Relaxed structures from a DFT study of C at the coincidence interface of Cu(111) with Al-terminated α-Al2O3(0001)

They can include metastable forms and reference structures, such as a clean host or a free molecule. Learned potentials proposed many of the starting structures, and made any amorphous part.

A slab (Al32CCu95O48), relaxed in r2SCAN with the first 29 atoms held:
176
Lattice="8.8491 2.1896 0 -6.3208 6.5688 0 0 0 36.88" pbc="T T F"
O 0.33 1.472 13.375
O -2.054 2.278 13.415
O 4.767 2.576 13.393
O 2.378 3.343 13.393
O -0.175 3.919 13.4
O -2.837 4.761 13.4
O 4.237 5.027 13.393
O -5.208 5.547 13.375
O 1.584 5.838 13.415
O -0.777 6.645 13.4
O -3.318 7.209 13.415
O 1.09 8.306 13.375
Al 1.89 1.812 13.943
Al 6.336 2.918 13.943
Al -1.263 5.108 13.944
Al 3.155 6.215 13.943
Cu -2.489 2.88 16.008
Cu 0.013 2.957 16.011
Cu -3.764 5.079 16.011
Cu 1.28 5.161 16.008
Cu -2.579 7.284 16.008
Cu -0.038 7.289 16.011
Cu 1.235 0.764 16.216
Cu 2.517 2.939 16.158
Cu 5.047 2.898 16.158
Cu 7.571 2.875 16.216
Cu 3.818 5.109 16.158
Cu 2.575 7.307 16.216
Cu -1.263 5.108 16.338
Al -3.159 3.283 6.5
Al 1.266 4.379 6.5
Al -6.319 6.568 6.5
Al -1.895 7.663 6.5
O -1.109 1.205 6.766
O 3.316 2.299 6.766
O 0.777 2.815 6.766
O -1.56 3.643 6.767
O 5.201 3.909 6.766
O -4.268 4.488 6.766
O 2.864 4.737 6.766
O 0.155 5.583 6.767
O -2.383 6.099 6.767
O -4.721 6.927 6.766
O 2.041 7.194 6.766
O -0.297 8.021 6.766
Al 1.898 1.824 7.717
Al 6.322 2.919 7.718
Al -1.263 5.108 7.72
Al 3.162 6.203 7.717
Al -0.631 2.554 7.954
Al 3.794 3.649 7.954
Al -3.791 5.838 7.954
Al 0.633 6.933 7.954
O 2.886 0.793 8.974
O 0.511 1.485 8.972
O 7.309 1.888 8.972
O 4.935 2.58 8.975
O 2.298 3.195 8.975
O -0.276 4.077 8.976
O 6.721 4.29 8.974
O -2.649 4.77 8.976
O 4.149 5.171 8.975
O 1.775 5.863 8.974
O -0.863 6.478 8.976
O 3.561 7.573 8.972
Al -3.159 3.284 9.879
Al 1.265 4.378 9.879
Al -6.319 6.568 9.873
Al -1.894 7.663 9.879
Al 1.899 1.825 10.303
Al 6.32 2.919 10.303
Al -1.263 5.108 10.305
Al 3.162 6.201 10.303
O -0.982 1.035 11.194
O 3.445 2.126 11.203
O 0.86 3.013 11.196
O -1.775 3.619 11.204
O 5.287 4.108 11.203
O -4.139 4.317 11.196
O 2.65 4.712 11.203
O 0.284 5.409 11.204
O -2.297 6.297 11.204
O -4.931 6.902 11.194
O 2.124 7.388 11.194
O -0.51 7.995 11.196
Al -0.633 2.554 12.204
Al 3.794 3.648 12.213
Al -3.79 5.84 12.204
Al 0.635 6.931 12.204
Al -6.319 6.568 12.437
Al 4.433 1.099 12.451
Al 1.267 4.37 12.451
Al 5.683 5.476 12.451
Cu -1.251 2.21 18.147
Cu -3.777 6.537 18.141
Cu 1.236 6.562 18.145
Cu 1.244 2.202 18.184
Cu 3.774 2.177 18.158
Cu 6.314 2.161 18.184
Cu -2.559 4.336 18.181
Cu 0.045 4.368 18.185
Cu 2.531 4.391 18.158
Cu 5.071 4.361 18.161
Cu -1.282 6.607 18.187
Cu 3.815 6.568 18.186
Cu 2.528 8.754 18.237
Cu 2.516 1.438 20.209
Cu 5.046 1.459 20.244
Cu -1.262 3.643 20.225
Cu 1.273 3.638 20.239
Cu 3.787 3.636 20.219
Cu 6.33 3.634 20.22
Cu -5.052 5.821 20.245
Cu -2.531 5.819 20.222
Cu -0.011 5.83 20.226
Cu 2.521 5.835 20.216
Cu 5.052 5.812 20.239
Cu 1.253 8.012 20.247
Cu -0.005 1.456 20.255
Cu 1.256 0.708 22.306
Cu -2.524 2.897 22.291
Cu -0.008 2.913 22.304
Cu 2.521 2.895 22.286
Cu 5.053 2.91 22.294
Cu 7.582 2.904 22.321
Cu -3.792 5.084 22.292
Cu -1.27 5.096 22.302
Cu 1.253 5.103 22.287
Cu 3.784 5.093 22.285
Cu -2.541 7.279 22.279
Cu -0.012 7.286 22.303
Cu 2.518 7.285 22.304
Cu 3.783 2.159 24.338
Cu 2.514 4.362 24.325
Cu -3.802 6.527 24.349
Cu 3.783 6.551 24.346
Cu -1.268 2.171 24.4
Cu 1.244 2.162 24.355
Cu 6.31 2.174 24.37
Cu -2.526 4.348 24.354
Cu -0.013 4.372 24.372
Cu 5.052 4.361 24.353
Cu -1.278 6.558 24.363
Cu 1.247 6.564 24.378
Cu 2.516 8.737 24.405
Cu 2.52 1.397 26.37
Cu 5.027 1.445 26.445
Cu 1.248 3.628 26.383
Cu 3.762 3.628 26.371
Cu -5.062 5.808 26.445
Cu -2.514 5.805 26.4
Cu -0.013 5.811 26.445
Cu 2.513 5.829 26.392
Cu 5.064 5.83 26.383
Cu 0.026 1.435 26.485
Cu -1.272 3.615 26.463
Cu 6.29 3.653 26.467
Cu 1.249 8.011 26.507
C 6.143 2.257 27.855
Cu 2.476 2.853 28.337
Cu 3.836 5.09 28.347
Cu 0.01 2.872 28.522
Cu -1.229 5.024 28.525
Cu 1.268 5.007 28.46
Cu -3.708 5.085 28.46
Cu -2.47 7.189 28.46
Cu 2.615 7.293 28.535
Cu 1.351 0.682 28.593
Cu -2.54 2.892 28.566
Cu 7.727 2.928 28.645
Cu 0.059 7.134 28.695
Cu 4.815 2.914 29.052
Cu 2.897 1.719 30.333
Cu 2.891 4.156 30.323
Cu 4.003 6.342 30.348
Cu 1.59 6.242 30.439

A slab (Al32Cu95O48), relaxed in r2SCAN with the first 29 atoms held:
175
Lattice="8.8491 2.1896 0 -6.3208 6.5688 0 0 0 36.88" pbc="T T F"
O 0.33 1.472 13.375
O -2.054 2.278 13.415
O 4.767 2.576 13.393
O 2.378 3.343 13.393
O -0.175 3.919 13.4
O -2.837 4.761 13.4
O 4.237 5.027 13.393
O -5.208 5.547 13.375
O 1.584 5.838 13.415
O -0.777 6.645 13.4
O -3.318 7.209 13.415
O 1.09 8.306 13.375
Al 1.89 1.812 13.943
Al 6.336 2.918 13.943
Al -1.263 5.108 13.944
Al 3.155 6.215 13.943
Cu -2.489 2.88 16.008
Cu 0.013 2.957 16.011
Cu -3.764 5.079 16.011
Cu 1.28 5.161 16.008
Cu -2.579 7.284 16.008
Cu -0.038 7.289 16.011
Cu 1.235 0.764 16.216
Cu 2.517 2.939 16.158
Cu 5.047 2.898 16.158
Cu 7.571 2.875 16.216
Cu 3.818 5.109 16.158
Cu 2.575 7.307 16.216
Cu -1.263 5.108 16.338
Al -3.159 3.283 6.5
Al 1.266 4.379 6.5
Al -6.319 6.568 6.5
Al -1.895 7.663 6.5
O -1.109 1.205 6.766
O 3.316 2.299 6.766
O 0.777 2.815 6.766
O -1.56 3.643 6.767
O 5.201 3.91 6.766
O -4.268 4.489 6.766
O 2.864 4.737 6.766
O 0.155 5.583 6.767
O -2.383 6.099 6.767
O -4.721 6.927 6.766
O 2.041 7.194 6.766
O -0.297 8.021 6.766
Al 1.898 1.824 7.717
Al 6.322 2.919 7.717
Al -1.263 5.108 7.72
Al 3.162 6.203 7.717
Al -0.631 2.554 7.954
Al 3.794 3.649 7.954
Al -3.791 5.838 7.954
Al 0.633 6.933 7.954
O 2.886 0.793 8.974
O 0.511 1.485 8.972
O 7.309 1.888 8.972
O 4.935 2.58 8.975
O 2.298 3.195 8.975
O -0.276 4.077 8.976
O 6.721 4.29 8.974
O -2.649 4.77 8.976
O 4.149 5.171 8.975
O 1.775 5.863 8.974
O -0.863 6.478 8.976
O 3.561 7.573 8.972
Al -3.159 3.284 9.879
Al 1.265 4.378 9.879
Al -6.319 6.568 9.873
Al -1.894 7.663 9.879
Al 1.899 1.825 10.303
Al 6.32 2.919 10.303
Al -1.263 5.108 10.305
Al 3.162 6.201 10.303
O -0.982 1.035 11.194
O 3.445 2.126 11.203
O 0.86 3.013 11.195
O -1.775 3.619 11.204
O 5.287 4.108 11.203
O -4.139 4.317 11.196
O 2.65 4.712 11.203
O 0.284 5.409 11.204
O -2.297 6.297 11.204
O -4.931 6.902 11.194
O 2.124 7.388 11.194
O -0.51 7.995 11.196
Al -0.633 2.554 12.204
Al 3.794 3.649 12.213
Al -3.79 5.84 12.204
Al 0.635 6.931 12.204
Al -6.319 6.568 12.437
Al 4.433 1.099 12.451
Al 1.266 4.37 12.451
Al 5.682 5.476 12.451
Cu -1.248 2.213 18.146
Cu -3.773 6.54 18.142
Cu 1.238 6.564 18.143
Cu 1.25 2.204 18.183
Cu 3.778 2.18 18.159
Cu 6.316 2.164 18.185
Cu -2.556 4.338 18.184
Cu 0.049 4.369 18.184
Cu 2.534 4.393 18.16
Cu 5.073 4.364 18.159
Cu -6.319 6.567 18.233
Cu -1.279 6.609 18.186
Cu 3.817 6.571 18.184
Cu 2.523 1.442 20.213
Cu 0 1.46 20.247
Cu 5.05 1.463 20.242
Cu -1.259 3.647 20.227
Cu 1.277 3.64 20.241
Cu 3.794 3.639 20.218
Cu 6.331 3.64 20.218
Cu -5.047 5.827 20.242
Cu -2.524 5.822 20.224
Cu -0.006 5.832 20.223
Cu 2.525 5.839 20.216
Cu 5.053 5.818 20.24
Cu 1.26 8.015 20.242
Cu 1.262 0.718 22.301
Cu -2.525 2.907 22.294
Cu -0.002 2.914 22.304
Cu 2.528 2.903 22.288
Cu 5.054 2.914 22.295
Cu 7.583 2.912 22.305
Cu -3.788 5.093 22.295
Cu -1.264 5.099 22.305
Cu 1.259 5.104 22.284
Cu 3.787 5.096 22.287
Cu -2.535 7.285 22.284
Cu -0.006 7.29 22.294
Cu 2.527 7.291 22.3
Cu 3.785 2.175 24.348
Cu 2.518 4.366 24.339
Cu -1.266 2.179 24.385
Cu 1.255 2.175 24.361
Cu 6.315 2.182 24.364
Cu -2.527 4.364 24.367
Cu -0.002 4.372 24.368
Cu 5.054 4.369 24.352
Cu -3.797 6.55 24.357
Cu -1.273 6.564 24.357
Cu 1.256 6.562 24.355
Cu 3.791 6.555 24.35
Cu 2.524 8.75 24.373
Cu 2.52 1.429 26.406
Cu 5.042 1.449 26.415
Cu -1.262 3.64 26.444
Cu 1.26 3.629 26.412
Cu 3.781 3.631 26.392
Cu 6.311 3.636 26.439
Cu -5.061 5.815 26.422
Cu -2.527 5.823 26.423
Cu -0.011 5.837 26.416
Cu 2.52 5.819 26.398
Cu 5.055 5.821 26.41
Cu 1.249 8.012 26.427
Cu 0.003 1.435 26.453
Cu 2.487 2.871 28.436
Cu 1.214 5.068 28.434
Cu 3.834 5.071 28.429
Cu 1.269 0.693 28.517
Cu -2.52 2.916 28.49
Cu -0.013 2.889 28.492
Cu 5.076 2.908 28.471
Cu 7.578 2.907 28.494
Cu -3.767 5.096 28.477
Cu -1.265 5.097 28.502
Cu -2.534 7.258 28.477
Cu -0.044 7.302 28.51
Cu 2.514 7.325 28.452
Cu 3.753 2.237 30.326
Cu 3.74 6.506 30.339
Cu 2.561 4.361 30.357
Cu 1.31 6.476 30.352

A slab (Al32CCu95O48), relaxed in r2SCAN with the first 29 atoms held:
176
Lattice="8.8491 2.1896 0 -6.3208 6.5688 0 0 0 36.88" pbc="T T F"
O 0.33 1.472 13.375
O -2.054 2.278 13.415
O 4.767 2.576 13.393
O 2.378 3.343 13.393
O -0.175 3.919 13.4
O -2.837 4.761 13.4
O 4.237 5.027 13.393
O -5.208 5.547 13.375
O 1.584 5.838 13.415
O -0.777 6.645 13.4
O -3.318 7.209 13.415
O 1.09 8.306 13.375
Al 1.89 1.812 13.943
Al 6.336 2.918 13.943
Al -1.263 5.108 13.944
Al 3.155 6.215 13.943
Cu -2.489 2.88 16.008
Cu 0.013 2.957 16.011
Cu -3.764 5.079 16.011
Cu 1.28 5.161 16.008
Cu -2.579 7.284 16.008
Cu -0.038 7.289 16.011
Cu 1.235 0.764 16.216
Cu 2.517 2.939 16.158
Cu 5.047 2.898 16.158
Cu 7.571 2.875 16.216
Cu 3.818 5.109 16.158
Cu 2.575 7.307 16.216
Cu -1.263 5.108 16.338
Al -3.159 3.283 6.5
Al 1.266 4.379 6.5
Al -6.319 6.568 6.5
Al -1.895 7.663 6.5
O -1.109 1.205 6.766
O 3.316 2.299 6.766
O 0.777 2.815 6.766
O -1.56 3.643 6.767
O 5.201 3.909 6.766
O -4.268 4.489 6.766
O 2.864 4.737 6.766
O 0.155 5.583 6.767
O -2.383 6.099 6.767
O -4.721 6.927 6.766
O 2.041 7.194 6.766
O -0.297 8.021 6.766
Al 1.898 1.824 7.718
Al 6.322 2.919 7.718
Al -1.263 5.108 7.72
Al 3.162 6.203 7.717
Al -0.631 2.554 7.954
Al 3.794 3.649 7.954
Al -3.791 5.838 7.954
Al 0.633 6.933 7.954
O 2.886 0.793 8.974
O 0.511 1.485 8.972
O 7.309 1.888 8.972
O 4.935 2.58 8.975
O 2.298 3.195 8.975
O -0.276 4.077 8.976
O 6.721 4.29 8.974
O -2.649 4.77 8.976
O 4.149 5.171 8.975
O 1.775 5.863 8.974
O -0.863 6.478 8.976
O 3.561 7.573 8.972
Al -3.159 3.284 9.879
Al 1.265 4.378 9.879
Al -6.319 6.568 9.873
Al -1.894 7.663 9.879
Al 1.899 1.825 10.303
Al 6.32 2.919 10.303
Al -1.263 5.108 10.305
Al 3.162 6.201 10.303
O -0.982 1.035 11.194
O 3.445 2.126 11.204
O 0.86 3.013 11.196
O -1.775 3.618 11.204
O 5.287 4.108 11.203
O -4.139 4.317 11.196
O 2.65 4.712 11.203
O 0.284 5.409 11.204
O -2.297 6.297 11.204
O -4.931 6.902 11.194
O 2.124 7.388 11.194
O -0.51 7.995 11.196
Al -0.633 2.554 12.204
Al 3.794 3.649 12.213
Al -3.79 5.84 12.204
Al 0.635 6.931 12.204
Al -6.319 6.568 12.437
Al 4.433 1.099 12.451
Al 1.266 4.371 12.451
Al 5.683 5.476 12.451
Cu -1.25 2.209 18.145
Cu -3.774 6.538 18.139
Cu 1.235 6.561 18.144
Cu 1.248 2.201 18.183
Cu 3.776 2.179 18.16
Cu 6.315 2.162 18.185
Cu -2.557 4.335 18.184
Cu 0.046 4.367 18.185
Cu 2.531 4.39 18.16
Cu 5.071 4.362 18.159
Cu -1.281 6.608 18.185
Cu 3.817 6.568 18.186
Cu 2.53 8.753 18.235
Cu 2.519 1.436 20.213
Cu -0.004 1.455 20.247
Cu 5.047 1.457 20.244
Cu -1.263 3.64 20.225
Cu 1.273 3.635 20.24
Cu 3.793 3.637 20.222
Cu 6.33 3.634 20.219
Cu -5.048 5.82 20.244
Cu -2.529 5.819 20.221
Cu -0.01 5.827 20.224
Cu 2.522 5.833 20.215
Cu 5.051 5.811 20.246
Cu 1.257 8.01 20.244
Cu 1.258 0.709 22.301
Cu -2.527 2.898 22.298
Cu -0.01 2.907 22.299
Cu 2.525 2.899 22.287
Cu 5.056 2.908 22.298
Cu 7.582 2.903 22.308
Cu -3.792 5.083 22.3
Cu -1.274 5.091 22.298
Cu 1.256 5.096 22.284
Cu 3.783 5.089 22.297
Cu -2.541 7.277 22.285
Cu -0.01 7.281 22.297
Cu 2.525 7.28 22.298
Cu 1.247 2.167 24.344
Cu 3.785 2.167 24.341
Cu 2.515 4.357 24.348
Cu -1.273 2.169 24.387
Cu 6.317 2.17 24.367
Cu -2.532 4.347 24.376
Cu -0.015 4.363 24.355
Cu 5.052 4.357 24.366
Cu -3.805 6.529 24.359
Cu 1.253 6.55 24.354
Cu 3.787 6.541 24.365
Cu -1.28 6.552 24.356
Cu 2.521 8.731 24.374
Cu -0.011 1.425 26.43
Cu 2.506 1.411 26.371
Cu 5.038 1.448 26.418
Cu 1.247 3.612 26.396
Cu 3.777 3.622 26.404
Cu -5.076 5.783 26.449
Cu -2.533 5.798 26.426
Cu -0.016 5.817 26.409
Cu 2.507 5.812 26.414
Cu 5.05 5.807 26.434
Cu 1.263 7.999 26.435
Cu -1.258 3.634 26.452
Cu 6.299 3.615 26.46
Cu 2.482 2.829 28.398
Cu 1.258 5.028 28.439
Cu -2.562 7.209 28.425
Cu -0.01 7.29 28.422
Cu 1.193 0.649 28.466
Cu -2.511 2.93 28.472
Cu -0.018 2.868 28.491
Cu 7.559 2.891 28.506
Cu -3.804 5.088 28.514
Cu 3.805 5.144 28.456
Cu 5.043 2.979 28.571
Cu -1.246 5.098 28.55
Cu 2.496 7.247 28.589
C 3.74 2.64 30.016
Cu 2.484 1.303 30.403
Cu 5.089 1.29 30.401
Cu 2.619 4.205 30.352
Cu 0.93 6.317 30.363

A slab (Al32Cu95O48), relaxed in r2SCAN with the first 29 atoms held:
175
Lattice="8.8491 2.1896 0 -6.3208 6.5688 0 0 0 36.88" pbc="T T F"
O 0.33 1.472 13.375
O -2.054 2.278 13.415
O 4.767 2.576 13.393
O 2.378 3.343 13.393
O -0.175 3.919 13.4
O -2.837 4.761 13.4
O 4.237 5.027 13.393
O -5.208 5.547 13.375
O 1.584 5.838 13.415
O -0.777 6.645 13.4
O -3.318 7.209 13.415
O 1.09 8.306 13.375
Al 1.89 1.812 13.943
Al 6.336 2.918 13.943
Al -1.263 5.108 13.944
Al 3.155 6.215 13.943
Cu -2.489 2.88 16.008
Cu 0.013 2.957 16.011
Cu -3.764 5.079 16.011
Cu 1.28 5.161 16.008
Cu -2.579 7.284 16.008
Cu -0.038 7.289 16.011
Cu 1.235 0.764 16.216
Cu 2.517 2.939 16.158
Cu 5.047 2.898 16.158
Cu 7.571 2.875 16.216
Cu 3.818 5.109 16.158
Cu 2.575 7.307 16.216
Cu -1.263 5.108 16.338
Al -3.159 3.283 6.5
Al 1.266 4.379 6.5
Al -6.319 6.568 6.5
Al -1.895 7.663 6.5
O -1.109 1.205 6.766
O 3.316 2.299 6.766
O 0.777 2.815 6.766
O -1.56 3.643 6.767
O 5.201 3.91 6.766
O -4.268 4.489 6.766
O 2.864 4.737 6.766
O 0.155 5.583 6.767
O -2.383 6.099 6.767
O -4.72 6.927 6.766
O 2.041 7.194 6.766
O -0.297 8.021 6.766
Al 1.898 1.824 7.718
Al 6.322 2.919 7.717
Al -1.263 5.108 7.72
Al 3.162 6.203 7.717
Al -0.631 2.554 7.954
Al 3.794 3.649 7.954
Al -3.791 5.838 7.954
Al 0.633 6.933 7.954
O 2.886 0.793 8.974
O 0.511 1.485 8.972
O 7.309 1.888 8.972
O 4.935 2.58 8.975
O 2.298 3.195 8.975
O -0.276 4.077 8.976
O 6.721 4.29 8.974
O -2.649 4.77 8.976
O 4.149 5.171 8.975
O 1.775 5.863 8.974
O -0.863 6.478 8.976
O 3.561 7.573 8.972
Al -3.159 3.284 9.879
Al 1.265 4.378 9.879
Al -6.319 6.568 9.873
Al -1.894 7.663 9.879
Al 1.899 1.825 10.303
Al 6.32 2.919 10.303
Al -1.263 5.108 10.305
Al 3.162 6.201 10.303
O -0.982 1.035 11.194
O 3.445 2.126 11.203
O 0.86 3.013 11.196
O -1.775 3.619 11.204
O 5.287 4.108 11.203
O -4.139 4.317 11.196
O 2.65 4.712 11.203
O 0.284 5.409 11.204
O -2.297 6.297 11.204
O -4.931 6.902 11.194
O 2.124 7.388 11.194
O -0.51 7.995 11.196
Al -0.633 2.554 12.204
Al 3.794 3.649 12.213
Al -3.79 5.84 12.204
Al 0.634 6.931 12.204
Al -6.319 6.568 12.437
Al 4.433 1.099 12.451
Al 1.267 4.37 12.451
Al 5.682 5.476 12.451
Cu -1.249 2.213 18.143
Cu -3.774 6.54 18.141
Cu 1.237 6.564 18.143
Cu 1.249 2.203 18.183
Cu 3.779 2.18 18.159
Cu 6.317 2.164 18.186
Cu -2.557 4.338 18.184
Cu 0.049 4.369 18.184
Cu 2.533 4.393 18.16
Cu 5.072 4.364 18.161
Cu -1.279 6.61 18.185
Cu 3.818 6.57 18.186
Cu 2.531 8.755 18.232
Cu 2.522 1.441 20.212
Cu -0.002 1.458 20.244
Cu 5.05 1.462 20.242
Cu -1.261 3.644 20.225
Cu 1.276 3.639 20.24
Cu 3.793 3.64 20.221
Cu 6.332 3.64 20.22
Cu -5.047 5.825 20.244
Cu -2.527 5.822 20.222
Cu -0.007 5.831 20.223
Cu 2.525 5.837 20.216
Cu 5.053 5.817 20.246
Cu 1.26 8.014 20.243
Cu 1.262 0.716 22.299
Cu -2.525 2.905 22.299
Cu -0.005 2.911 22.297
Cu 2.528 2.904 22.287
Cu 5.056 2.915 22.295
Cu 7.585 2.908 22.307
Cu -3.789 5.092 22.302
Cu -1.27 5.097 22.299
Cu 1.259 5.101 22.283
Cu 3.787 5.096 22.297
Cu -2.535 7.285 22.283
Cu -0.006 7.286 22.293
Cu 2.528 7.287 22.301
Cu 3.787 2.178 24.345
Cu 2.519 4.365 24.346
Cu -1.268 2.176 24.382
Cu 1.254 2.175 24.351
Cu 6.317 2.177 24.359
Cu -2.534 4.36 24.376
Cu -0.01 4.368 24.352
Cu 5.054 4.367 24.367
Cu -3.799 6.55 24.359
Cu -1.277 6.56 24.352
Cu 1.258 6.556 24.352
Cu 3.792 6.553 24.366
Cu 2.528 8.741 24.376
Cu 0 1.438 26.431
Cu 2.519 1.436 26.395
Cu 5.042 1.45 26.41
Cu -1.266 3.639 26.44
Cu 1.25 3.63 26.394
Cu 3.78 3.631 26.41
Cu 6.31 3.622 26.442
Cu -5.059 5.81 26.442
Cu -2.532 5.818 26.42
Cu -0.018 5.827 26.399
Cu 2.522 5.817 26.411
Cu 5.045 5.812 26.444
Cu 1.261 8.003 26.422
Cu 2.483 2.877 28.421
Cu 1.229 5.064 28.414
Cu -2.572 7.262 28.448
Cu 0.008 7.317 28.441
Cu 1.25 0.696 28.484
Cu -2.521 2.899 28.476
Cu -0.017 2.886 28.48
Cu 5.064 2.919 28.5
Cu 7.596 2.899 28.48
Cu -3.787 5.079 28.491
Cu -1.276 5.083 28.517
Cu 3.809 5.095 28.503
Cu 2.543 7.277 28.509
Cu 3.699 2.193 30.349
Cu 2.458 4.316 30.34
Cu 1.168 6.406 30.354
Cu -1.248 6.734 30.366

A slab (Al32CCu95O48), relaxed in r2SCAN with the first 29 atoms held:
176
Lattice="8.8491 2.1896 0 -6.3208 6.5688 0 0 0 36.88" pbc="T T F"
O 0.33 1.472 13.375
O -2.054 2.278 13.415
O 4.767 2.576 13.393
O 2.378 3.343 13.393
O -0.175 3.919 13.4
O -2.837 4.761 13.4
O 4.237 5.027 13.393
O -5.208 5.547 13.375
O 1.584 5.838 13.415
O -0.777 6.645 13.4
O -3.318 7.209 13.415
O 1.09 8.306 13.375
Al 1.89 1.812 13.943
Al 6.336 2.918 13.943
Al -1.263 5.108 13.944
Al 3.155 6.215 13.943
Cu -2.489 2.88 16.008
Cu 0.013 2.957 16.011
Cu -3.764 5.079 16.011
Cu 1.28 5.161 16.008
Cu -2.579 7.284 16.008
Cu -0.038 7.289 16.011
Cu 1.235 0.764 16.216
Cu 2.517 2.939 16.158
Cu 5.047 2.898 16.158
Cu 7.571 2.875 16.216
Cu 3.818 5.109 16.158
Cu 2.575 7.307 16.216
Cu -1.263 5.108 16.338
Al -3.159 3.283 6.5
Al 1.266 4.379 6.5
Al -6.319 6.568 6.5
Al -1.895 7.663 6.5
O -1.109 1.205 6.765
O 3.316 2.299 6.766
O 0.777 2.815 6.766
O -1.56 3.643 6.767
O 5.201 3.909 6.766
O -4.268 4.488 6.766
O 2.864 4.737 6.766
O 0.155 5.583 6.767
O -2.383 6.099 6.767
O -4.721 6.927 6.766
O 2.041 7.194 6.765
O -0.297 8.021 6.766
Al 1.898 1.824 7.717
Al 6.322 2.919 7.717
Al -1.263 5.108 7.72
Al 3.162 6.203 7.717
Al -0.631 2.554 7.954
Al 3.794 3.649 7.954
Al -3.791 5.838 7.954
Al 0.633 6.933 7.954
O 2.886 0.793 8.974
O 0.511 1.485 8.971
O 7.309 1.888 8.971
O 4.935 2.58 8.974
O 2.298 3.195 8.974
O -0.276 4.077 8.976
O 6.721 4.29 8.974
O -2.649 4.77 8.975
O 4.149 5.171 8.974
O 1.775 5.863 8.974
O -0.863 6.478 8.975
O 3.561 7.573 8.971
Al -3.159 3.284 9.879
Al 1.265 4.378 9.878
Al -6.319 6.568 9.873
Al -1.894 7.663 9.879
Al 1.899 1.825 10.303
Al 6.321 2.919 10.303
Al -1.263 5.108 10.305
Al 3.162 6.201 10.303
O -0.982 1.035 11.193
O 3.445 2.126 11.203
O 0.86 3.013 11.196
O -1.775 3.618 11.204
O 5.287 4.108 11.203
O -4.139 4.317 11.196
O 2.65 4.712 11.203
O 0.284 5.409 11.204
O -2.297 6.297 11.204
O -4.931 6.902 11.194
O 2.124 7.388 11.194
O -0.51 7.995 11.195
Al -0.633 2.554 12.204
Al 3.794 3.648 12.213
Al -3.79 5.84 12.204
Al 0.634 6.931 12.204
Al -6.319 6.568 12.437
Al 4.433 1.099 12.451
Al 1.266 4.37 12.451
Al 5.683 5.476 12.451
Cu -1.246 2.212 18.145
Cu -3.772 6.541 18.143
Cu 1.239 6.563 18.143
Cu 1.253 2.204 18.188
Cu 3.781 2.18 18.156
Cu 6.318 2.162 18.183
Cu -2.555 4.337 18.182
Cu 0.051 4.368 18.185
Cu 2.534 4.393 18.159
Cu 5.074 4.364 18.16
Cu -6.317 6.566 18.233
Cu -1.276 6.608 18.186
Cu 3.818 6.571 18.187
Cu 2.529 1.443 20.217
Cu 0.005 1.46 20.248
Cu 5.053 1.463 20.238
Cu -1.256 3.644 20.225
Cu 1.28 3.643 20.248
Cu 3.794 3.641 20.219
Cu 6.335 3.639 20.213
Cu -5.043 5.828 20.247
Cu -2.52 5.819 20.22
Cu -0.003 5.831 20.224
Cu 2.526 5.838 20.217
Cu 5.057 5.818 20.245
Cu 1.265 8.014 20.24
Cu 1.274 0.723 22.308
Cu -2.518 2.905 22.29
Cu 0.005 2.913 22.306
Cu 2.534 2.907 22.296
Cu 5.058 2.918 22.286
Cu 7.593 2.91 22.295
Cu -3.78 5.096 22.3
Cu -1.258 5.094 22.304
Cu 1.265 5.106 22.295
Cu 3.79 5.101 22.293
Cu -2.525 7.28 22.279
Cu -0.001 7.288 22.285
Cu 2.532 7.291 22.303
Cu 3.794 2.165 24.336
Cu 6.323 2.185 24.337
Cu -1.257 2.171 24.372
Cu 1.267 2.186 24.38
Cu -2.517 4.354 24.368
Cu 0.01 4.363 24.382
Cu 2.527 4.372 24.355
Cu 5.059 4.37 24.35
Cu -1.261 6.548 24.351
Cu -6.309 6.563 24.37
Cu -3.782 6.552 24.368
Cu 1.255 6.565 24.356
Cu 3.801 6.567 24.36
Cu 0.015 1.448 26.444
Cu 2.532 1.444 26.415
Cu 5.068 1.43 26.377
Cu -1.257 3.614 26.448
Cu 3.795 3.608 26.379
Cu 6.319 3.649 26.428
Cu -2.528 5.796 26.42
Cu 0.01 5.819 26.431
Cu 2.522 5.844 26.398
Cu 5.062 5.827 26.413
Cu 1.255 8.038 26.399
Cu 1.294 3.652 26.463
Cu -5.042 5.83 26.461
Cu 5.073 2.828 28.416
Cu 3.762 5.029 28.366
Cu -2.534 7.225 28.397
Cu 1.291 0.741 28.519
Cu 0.033 2.922 28.484
Cu 2.53 2.883 28.522
Cu 7.618 2.956 28.48
Cu -1.222 5.09 28.468
Cu 1.297 5.118 28.547
Cu 0.008 7.238 28.472
Cu 2.449 7.373 28.468
Cu -2.487 2.931 28.598
Cu -3.796 5.131 28.611
C 4.975 5.833 29.789
Cu 3.895 1.959 30.368
Cu 6.353 2.129 30.369
Cu 3.237 6.231 30.369
Cu 4.942 4.105 30.481
